Relaxed structures from a DFT study of the reaction H2O(g) → OH* + H* (dissociative adsorption) at two neighbouring atoms of a step's edge (bare Si and bare Si) on otherwise H-covered 4H-SiC(000-1) with bilayer steps

They can include metastable forms and reference structures, such as a clean host or a free molecule. Learned potentials proposed many of the starting structures, and made any amorphous part.

A slab (C80H72OSi80), relaxed in r2SCAN+rVV10 with the first 96 atoms held:
233
Lattice="12.2996 0 0 0 21.3035 0 0 0 22.5" pbc="T T F"
H 0 0 6
H 3.075 0 6
H 6.15 0 6
H 9.225 0 6
H 1.537 2.663 6
H 4.612 2.663 6
H 7.687 2.663 6
H 10.762 2.663 6
H 0 5.326 6
H 3.075 5.326 6
H 6.15 5.326 6
H 9.225 5.326 6
H 1.537 7.989 6
H 4.612 7.989 6
H 7.687 7.989 6
H 10.762 7.989 6
H 0 10.652 6
H 3.075 10.652 6
H 6.15 10.652 6
H 9.225 10.652 6
H 1.537 13.315 6
H 4.612 13.315 6
H 7.687 13.315 6
H 10.762 13.315 6
H 0 15.978 6
H 3.075 15.978 6
H 6.15 15.978 6
H 9.225 15.978 6
H 1.537 18.641 6
H 4.612 18.641 6
H 7.687 18.641 6
H 10.762 18.641 6
Si 0 0 7.49
Si 3.075 0 7.49
Si 6.15 0 7.49
Si 9.225 0 7.49
Si 1.537 2.663 7.49
Si 4.612 2.663 7.49
Si 7.687 2.663 7.49
Si 10.762 2.663 7.49
Si 0 5.326 7.49
Si 3.075 5.326 7.49
Si 6.15 5.326 7.49
Si 9.225 5.326 7.49
Si 1.537 7.989 7.49
Si 4.612 7.989 7.49
Si 7.687 7.989 7.49
Si 10.762 7.989 7.49
Si 0 10.652 7.49
Si 3.075 10.652 7.49
Si 6.15 10.652 7.49
Si 9.225 10.652 7.49
Si 1.537 13.315 7.49
Si 4.612 13.315 7.49
Si 7.687 13.315 7.49
Si 10.762 13.315 7.49
Si 0 15.978 7.49
Si 3.075 15.978 7.49
Si 6.15 15.978 7.49
Si 9.225 15.978 7.49
Si 1.537 18.641 7.49
Si 4.612 18.641 7.49
Si 7.687 18.641 7.49
Si 10.762 18.641 7.49
C 0 1.775 8.117
C 3.075 1.775 8.117
C 6.15 1.775 8.117
C 9.225 1.775 8.117
C 1.537 4.438 8.117
C 4.612 4.438 8.117
C 7.687 4.438 8.117
C 10.762 4.438 8.117
C 0 7.101 8.117
C 3.075 7.101 8.117
C 6.15 7.101 8.117
C 9.225 7.101 8.117
C 1.537 9.764 8.117
C 4.612 9.764 8.117
C 7.687 9.764 8.117
C 10.762 9.764 8.117
C 0 12.427 8.117
C 3.075 12.427 8.117
C 6.15 12.427 8.117
C 9.225 12.427 8.117
C 1.537 15.09 8.117
C 4.612 15.09 8.117
C 7.687 15.09 8.117
C 10.762 15.09 8.117
C 0 17.753 8.117
C 3.075 17.753 8.117
C 6.15 17.753 8.117
C 9.225 17.753 8.117
C 1.537 20.416 8.117
C 4.612 20.416 8.117
C 7.687 20.416 8.117
C 10.762 20.416 8.117
Si 0 1.779 10.002
Si 3.075 1.779 10.002
Si 6.149 1.779 10.002
Si 9.225 1.778 10.002
Si 1.538 4.441 9.998
Si 4.611 4.442 9.999
Si 7.687 4.438 9.994
Si 10.763 4.44 9.998
Si 0.001 7.103 10
Si 3.076 7.102 10
Si 6.147 7.101 10.005
Si 9.226 7.102 9.998
Si 1.538 9.761 9.999
Si 4.613 9.758 10.003
Si 7.683 9.759 10.002
Si 10.763 9.761 9.999
Si 0 12.422 9.998
Si 3.075 12.422 9.998
Si 6.149 12.423 9.997
Si 9.225 12.423 9.998
Si 1.537 15.089 10.008
Si 4.612 15.089 10.008
Si 7.687 15.089 10.008
Si 10.762 15.089 10.008
Si 0 17.747 10.014
Si 3.075 17.747 10.014
Si 6.15 17.747 10.014
Si 9.225 17.747 10.014
Si 1.537 20.422 9.986
Si 4.612 20.423 9.986
Si 7.687 20.422 9.986
Si 10.762 20.422 9.986
C 1.537 0.889 10.59
C 4.612 0.889 10.59
C 7.687 0.889 10.59
C 10.762 0.888 10.59
C 0 3.554 10.591
C 3.075 3.554 10.591
C 6.15 3.555 10.591
C 9.225 3.554 10.591
C 1.537 6.216 10.582
C 4.61 6.214 10.581
C 7.69 6.212 10.573
C 10.763 6.216 10.583
C 0 8.874 10.632
C 3.074 8.874 10.631
C 9.225 8.874 10.632
C 1.537 11.533 10.63
C 4.612 11.534 10.628
C 7.687 11.535 10.628
C 10.762 11.533 10.63
C 0 14.195 10.628
C 3.075 14.194 10.628
C 6.149 14.195 10.628
C 9.225 14.195 10.628
C 0 19.537 10.567
C 3.075 19.537 10.567
C 6.15 19.537 10.567
C 9.225 19.537 10.567
C 6.15 8.87 10.653
C 1.537 16.866 10.664
C 4.612 16.867 10.663
C 7.687 16.867 10.663
C 10.762 16.867 10.663
H 1.537 0.883 11.692
H 4.612 0.883 11.692
H 7.687 0.883 11.692
H 10.762 0.883 11.692
H 0.001 3.558 11.693
H 3.075 3.559 11.692
H 6.15 3.56 11.692
H 9.224 3.556 11.692
H 1.539 6.2 11.682
H 4.624 6.206 11.68
H 7.692 6.182 11.669
H 10.764 6.201 11.682
H 0 19.584 11.661
H 3.075 19.584 11.661
H 6.15 19.584 11.661
H 9.225 19.584 11.661
Si 0.001 8.869 12.512
Si 3.073 8.865 12.512
Si 6.148 8.882 12.537
Si 9.224 8.883 12.509
Si 1.537 11.517 12.52
Si 4.61 11.518 12.517
Si 7.687 11.525 12.516
Si 10.762 11.519 12.52
Si 0 14.175 12.517
Si 3.074 14.174 12.516
Si 6.149 14.175 12.516
Si 9.225 14.176 12.516
Si 1.537 16.843 12.564
Si 4.612 16.844 12.564
Si 7.687 16.844 12.564
Si 10.762 16.844 12.564
H -0.001 7.468 13.039
H 3.058 7.466 13.035
H 9.209 7.477 13.045
C 1.537 9.738 13.12
C 4.61 9.737 13.117
C 7.688 9.749 13.12
C 10.762 9.737 13.122
C 0 12.399 13.117
C 3.074 12.399 13.116
C 6.148 12.4 13.115
C 9.225 12.401 13.115
C 1.537 15.051 13.115
C 4.612 15.051 13.114
C 7.687 15.051 13.114
C 10.762 15.052 13.115
O 6.115 7.373 13.24
C 0 17.602 13.313
C 3.075 17.602 13.313
C 6.149 17.601 13.313
C 9.224 17.601 13.313
H 0.001 18.692 13.302
H 3.074 18.692 13.302
H 6.15 18.692 13.302
H 9.224 18.692 13.302
H 6.977 7.032 13.491
H 1.538 9.739 14.219
H 4.611 9.739 14.217
H 10.762 9.74 14.221
H 7.689 9.763 14.22
H 0 12.407 14.218
H 3.076 12.405 14.216
H 6.149 12.407 14.216
H 9.223 12.407 14.216
H 1.537 15.039 14.216
H 4.612 15.039 14.215
H 7.687 15.039 14.215
H 10.762 15.04 14.216
H 0 17.3 14.369
H 3.075 17.3 14.369
H 6.149 17.3 14.369
H 9.225 17.3 14.369
